Relaxed surfaces of PdAg2Au2 (C2/m)

Miller indices refer to the conventional cell with roughly a = 9.1 Å, b = 4.1 Å, c = 6.4 Å, beta = 135.0°. A slab's termination, or an adsorbate's site, needn't be the most stable one. Unless it was free, the lattice is the bulk crystal's, which may come from another functional.

A (31-1) slab (8 Ag, 8 Au and 4 Pd atoms), relaxed in r2SCAN:
20
Lattice="4.9591 0 0 2.4613 7.2103 0 0 0 21.4745" pbc="T T F"
Au 2.5 1.425 7.227
Ag 4.957 2.87 7.197
Ag 2.481 4.342 7.184
Au 4.962 5.792 7.199
Pd 2.486 7.209 7.292
Pd 3.289 2.882 9.542
Au 0.806 1.441 9.573
Au 5.77 4.313 9.57
Ag 3.268 5.739 9.571
Ag 5.771 7.201 9.576
Ag 4.079 1.43 11.899
Ag 1.624 2.891 11.904
Au 4.081 4.318 11.904
Pd 6.561 5.749 11.932
Au 4.085 7.19 11.902
Pd 2.406 1.422 14.182
Au 7.351 7.206 14.248
Au 4.888 2.839 14.276
Ag 2.41 4.289 14.291
Ag 4.894 5.761 14.277

A (31-1) slab with H added as an adsorbate (16 Ag, 16 Au, 1 H and 8 Pd atoms), relaxed in r2SCAN with the first 20 atoms held:
41
Lattice="-2.4979 7.2103 0 -9.9183 0 0 0 0 21.4745" pbc="T T F"
Ag -9.921 2.87 5.947
Ag -4.962 2.87 5.947
Ag -7.437 4.342 5.934
Ag -2.478 4.342 5.934
Au -9.915 5.792 5.949
Au -4.956 5.792 5.949
Au -7.419 1.425 5.977
Au -2.459 1.425 5.977
Pd -12.392 7.209 6.042
Pd -7.432 7.209 6.042
Au -9.112 1.441 8.323
Au -4.153 1.441 8.323
Pd -6.629 2.882 8.292
Pd -1.67 2.882 8.292
Au -9.108 4.313 8.32
Au -4.148 4.313 8.32
Ag -11.61 5.739 8.321
Ag -6.65 5.739 8.321
Ag -9.106 7.201 8.326
Ag -4.147 7.201 8.326
Ag -0.879 1.435 10.641
Au -5.839 4.326 10.65
Au -5.839 7.198 10.649
Ag -5.845 1.442 10.652
Ag -8.298 2.895 10.652
Ag -3.349 2.898 10.667
Au -10.795 4.325 10.65
Pd -8.321 5.754 10.684
Pd -3.359 5.752 10.679
Au -10.794 7.197 10.661
Pd -2.542 1.426 12.926
Au -0.073 0 12.995
Pd -7.533 1.433 12.991
Au -10.01 2.845 13.02
Ag -2.554 4.299 13.039
Ag -9.994 5.762 13.024
Ag -5.02 5.772 13.013
Au -7.526 7.188 12.99
Au -4.974 2.818 13.086
Ag -7.527 4.317 13.053
H -6.626 2.609 13.855

A (31-1) slab with H added as an adsorbate (16 Ag, 16 Au, 1 H and 8 Pd atoms), relaxed in r2SCAN with the first 20 atoms held:
41
Lattice="-2.4979 7.2103 0 -9.9183 0 0 0 0 21.4745" pbc="T T F"
Ag -9.921 2.87 5.947
Ag -4.962 2.87 5.947
Ag -7.437 4.342 5.934
Ag -2.478 4.342 5.934
Au -9.915 5.792 5.949
Au -4.956 5.792 5.949
Au -7.419 1.425 5.977
Au -2.459 1.425 5.977
Pd -12.392 7.209 6.042
Pd -7.432 7.209 6.042
Au -9.112 1.441 8.323
Au -4.153 1.441 8.323
Pd -6.629 2.882 8.292
Pd -1.67 2.882 8.292
Au -9.108 4.313 8.32
Au -4.148 4.313 8.32
Ag -11.61 5.739 8.321
Ag -6.65 5.739 8.321
Ag -9.106 7.201 8.326
Ag -4.147 7.201 8.326
Ag -5.841 1.44 10.649
Ag -0.883 1.439 10.647
Ag -8.299 2.899 10.648
Ag -3.338 2.891 10.648
Au -10.795 7.194 10.643
Au -10.803 4.325 10.655
Au -5.836 4.315 10.665
Pd -8.32 5.766 10.671
Pd -3.364 5.759 10.684
Au -5.831 7.192 10.651
Pd -7.526 1.436 12.923
Au -0.08 0.004 12.992
Pd -2.557 1.442 12.988
Au -9.981 2.844 13.023
Ag -7.518 4.297 13.034
Ag -9.99 5.772 13.017
Ag -5.04 5.777 13.021
Au -7.545 7.191 12.99
Au -5.083 2.837 13.08
Ag -2.548 4.321 13.05
H -3.46 2.583 13.89

A (31-1) slab with S added as an adsorbate (16 Ag, 16 Au, 8 Pd and 1 S atoms), relaxed in r2SCAN with the first 20 atoms held:
41
Lattice="-2.4979 7.2103 0 -9.9183 0 0 0 0 21.4745" pbc="T T F"
Ag -9.921 2.87 5.947
Ag -4.962 2.87 5.947
Ag -7.437 4.342 5.934
Ag -2.478 4.342 5.934
Au -9.915 5.792 5.949
Au -4.956 5.792 5.949
Au -7.419 1.425 5.977
Au -2.459 1.425 5.977
Pd -12.392 7.209 6.042
Pd -7.432 7.209 6.042
Au -9.112 1.441 8.323
Au -4.153 1.441 8.323
Pd -6.629 2.882 8.292
Pd -1.67 2.882 8.292
Au -9.108 4.313 8.32
Au -4.148 4.313 8.32
Ag -11.61 5.739 8.321
Ag -6.65 5.739 8.321
Ag -9.106 7.201 8.326
Ag -4.147 7.201 8.326
Ag -5.822 1.42 10.646
Ag -3.324 2.885 10.64
Au -5.835 4.301 10.643
Au -5.819 7.174 10.638
Ag -0.867 1.429 10.657
Ag -8.289 2.871 10.67
Au -10.784 4.319 10.687
Pd -8.312 5.746 10.679
Pd -3.358 5.757 10.688
Au -10.793 7.198 10.657
Pd -2.576 1.409 12.919
Pd -7.376 1.441 13.004
Au -4.99 2.841 13.024
Au -10.046 2.997 13.035
Ag -7.492 4.31 13.035
Ag -2.59 4.279 13.028
Ag -5.054 5.719 13.022
Ag -9.963 5.825 13.025
Au -2.633 7.101 12.988
Au -7.475 7.195 12.995
S -9.101 1.424 14.537

A (31-1) slab with S added as an adsorbate (16 Ag, 16 Au, 8 Pd and 1 S atoms), relaxed in r2SCAN with the first 20 atoms held:
41
Lattice="-2.4979 7.2103 0 -9.9183 0 0 0 0 21.4745" pbc="T T F"
Ag -9.921 2.87 5.947
Ag -4.962 2.87 5.947
Ag -7.437 4.342 5.934
Ag -2.478 4.342 5.934
Au -9.915 5.792 5.949
Au -4.956 5.792 5.949
Au -7.419 1.425 5.977
Au -2.459 1.425 5.977
Pd -12.392 7.209 6.042
Pd -7.432 7.209 6.042
Au -9.112 1.441 8.323
Au -4.153 1.441 8.323
Pd -6.629 2.882 8.292
Pd -1.67 2.882 8.292
Au -9.108 4.313 8.32
Au -4.148 4.313 8.32
Ag -11.61 5.739 8.321
Ag -6.65 5.739 8.321
Ag -9.106 7.201 8.326
Ag -4.147 7.201 8.326
Ag -0.881 1.422 10.633
Au -10.799 4.314 10.646
Au -5.845 7.186 10.644
Ag -5.854 1.454 10.675
Ag -8.295 2.887 10.666
Ag -3.362 2.887 10.682
Au -5.848 4.317 10.659
Pd -8.333 5.746 10.683
Pd -3.366 5.733 10.671
Au -10.804 7.191 10.657
Pd -2.513 1.397 12.916
Pd -7.61 1.344 12.996
Au -10.029 2.822 13.009
Ag -2.522 4.293 13.042
Ag -10.022 5.753 13.027
Ag -5.035 5.752 13.023
Au -7.529 7.205 12.958
Au -2.611 7.162 12.995
Au -4.88 2.825 13.141
Ag -7.577 4.392 13.052
S -6.727 2.72 14.613
